Relaxed surfaces of Ta5Mo2Pd2N6 (P3m1)

Miller indices refer to the conventional cell with roughly a = 2.9 Å, c = 23.8 Å. A slab's termination, or an adsorbate's site, needn't be the most stable one. Unless it was free, the lattice is the bulk crystal's, which may come from another functional.

A (0001) slab (2 Mo, 6 N, 2 Pd and 5 Ta atoms), relaxed in RPBE with the first 11 atoms held:
15
Lattice="2.9366 0 0 -1.4683 2.5432 0 0 0 36.6498" pbc="T T F"
N 0 1.695 10.979
Ta 0 0 12.425
N 0 1.695 13.889
Ta 0 0 15.351
N 0 1.695 16.811
Ta 0 0 18.272
N 0 1.695 19.731
Ta 0 0 21.193
N 0 1.695 22.654
Ta 0 0 24.12
N 0 1.695 25.556
Pd 0 1.695 7.449
Mo 0 0 9.572
Mo 0 0 26.976
Pd 1.468 0.848 29.184

A (0001) slab with H added as an adsorbate (1 H, 6 Mo, 18 N, 6 Pd and 15 Ta atoms), relaxed in RPBE with the first 39 atoms held:
46
Lattice="0 5.0864 0 -4.405 2.5432 0 0 0 36.6498" pbc="T T F"
Pd -1.468 0.848 6.216
Pd -2.937 3.391 6.216
Pd 0 3.391 6.216
Mo 0 0 8.424
Mo -1.468 2.543 8.424
Mo -2.937 5.086 8.424
N -2.937 1.695 9.844
N 0 1.695 9.844
N -1.468 4.239 9.844
Ta 0 0 11.28
Ta -1.468 2.543 11.28
Ta -2.937 5.086 11.28
N -2.937 1.695 12.746
N 0 1.695 12.746
N -1.468 4.239 12.746
Ta 0 0 14.207
Ta -1.468 2.543 14.207
Ta -2.937 5.086 14.207
N -2.937 1.695 15.668
N 0 1.695 15.668
N -1.468 4.239 15.668
Ta 0 0 17.128
Ta -1.468 2.543 17.128
Ta -2.937 5.086 17.128
N -2.937 1.695 18.589
N 0 1.695 18.589
N -1.468 4.239 18.589
Ta 0 0 20.049
Ta -1.468 2.543 20.049
Ta -2.937 5.086 20.049
N -2.937 1.695 21.51
N 0 1.695 21.51
N -1.468 4.239 21.51
Ta 0 0 22.974
Ta -1.468 2.543 22.974
Ta -2.937 5.086 22.974
N -2.937 1.695 24.421
N 0 1.695 24.421
N -1.468 4.239 24.421
Mo -0.001 0 25.822
Mo -1.468 2.543 25.822
Mo -2.936 5.087 25.822
Pd -2.89 1.669 27.962
Pd -0.046 1.669 27.962
Pd -1.468 4.292 27.962
H -1.468 0.848 28.912

A (0001) slab with H added as an adsorbate (1 H, 6 Mo, 18 N, 6 Pd and 15 Ta atoms), relaxed in RPBE with the first 39 atoms held:
46
Lattice="0 5.0864 0 -4.405 2.5432 0 0 0 36.6498" pbc="T T F"
Pd -2.937 1.695 6.199
Pd 0 1.695 6.199
Pd -1.468 4.239 6.199
Mo 0 0 8.322
Mo -1.468 2.543 8.322
Mo -2.937 5.086 8.322
N -2.937 1.695 9.729
N 0 1.695 9.729
N -1.468 4.239 9.729
Ta 0 0 11.175
Ta -1.468 2.543 11.175
Ta -2.937 5.086 11.175
N -2.937 1.695 12.639
N 0 1.695 12.639
N -1.468 4.239 12.639
Ta 0 0 14.101
Ta -1.468 2.543 14.101
Ta -2.937 5.086 14.101
N -2.937 1.695 15.561
N 0 1.695 15.561
N -1.468 4.239 15.561
Ta 0 0 17.022
Ta -1.468 2.543 17.022
Ta -2.937 5.086 17.022
N -2.937 1.695 18.481
N 0 1.695 18.481
N -1.468 4.239 18.481
Ta 0 0 19.943
Ta -1.468 2.543 19.943
Ta -2.937 5.086 19.943
N -2.937 1.695 21.404
N 0 1.695 21.404
N -1.468 4.239 21.404
Ta 0 0 22.87
Ta -1.468 2.543 22.87
Ta -2.937 5.086 22.87
N -2.937 1.695 24.306
N 0 1.695 24.306
N -1.468 4.239 24.306
Mo 0 0 25.727
Mo -1.468 2.543 25.709
Mo -2.937 5.086 25.709
Pd -1.493 0.862 27.974
Pd -2.912 3.405 27.974
Pd 0 3.363 27.974
H 0 0 28.521
